Relaxed crystal structures

La5Sb3 (P63/mcm), relaxed in PBE:
{"group": "P6_3/mcm", "cell": {"a": 9.573, "c": 6.658}, "sites": [["La", "4d", "1/3", "2/3", 0], ["La", "6g", 0.256, 0, 0.25], ["Sb", "6g", 0.6167, 0, 0.25]]}

Ac5Pt3 (P63/mcm), relaxed in r2SCAN+rVV10:
{"group": "P6_3/mcm", "cell": {"a": 8.853, "c": 7.27}, "sites": [["Ac", "4d", "1/3", "2/3", 0], ["Ac", "6g", 0.2504, 0, 0.25], ["Pt", "6g", 0.6089, 0, 0.25]]}

Pa5Bi3 (P63/mcm), relaxed in r2SCAN+rVV10:
{"group": "P6_3/mcm", "cell": {"a": 9.263, "c": 6.017}, "sites": [["Pa", "4d", "1/3", "2/3", 0], ["Pa", "6g", 0.225, 0, 0.25], ["Bi", "6g", 0.606, 0, 0.25]]}

Y2Ac3Te3 (P63/mcm), relaxed in r2SCAN+rVV10:
{"group": "P6_3/mcm", "cell": {"a": 9.602, "c": 6.501}, "sites": [["Y", "4d", "1/3", "2/3", 0], ["Ac", "6g", 0.2551, 0, 0.25], ["Te", "6g", 0.605, 0, 0.25]]}

La2Ac3Te3 (P63/mcm), relaxed in r2SCAN+rVV10:
{"group": "P6_3/mcm", "cell": {"a": 9.754, "c": 6.644}, "sites": [["La", "4d", "1/3", "2/3", 0], ["Ac", "6g", 0.2582, 0, 0.25], ["Te", "6g", 0.6118, 0, 0.25]]}

La5Ge3 (C2/m), relaxed in r2SCAN+rVV10:
{"group": "C2/m", "cell": {"a": 8.85, "b": 15.043, "c": 7.173, "beta": 91.08}, "sites": [["La", "4g", 0, 0.1405, 0], ["La", "4h", 0, 0.1932, 0.5], ["La", "4i", 0.2762, 0, 0.702], ["La", "8j", 0.1372, 0.3782, 0.7835], ["Ge", "4i", 0.0775, 0, 0.3259], ["Ge", "8j", 0.1932, 0.3011, 0.2173]]}

La5Ge3 (C2/m), no spin, relaxed in r2SCAN+rVV10:
{"group": "C2/m", "cell": {"a": 8.849, "b": 15.032, "c": 7.175, "beta": 91.12}, "sites": [["La", "4g", 0, 0.1403, 0], ["La", "4h", 0, 0.1934, 0.5], ["La", "4i", 0.2765, 0, 0.7015], ["La", "8j", 0.1373, 0.3784, 0.7835], ["Ge", "4i", 0.0774, 0, 0.326], ["Ge", "8j", 0.1932, 0.301, 0.2171]]}
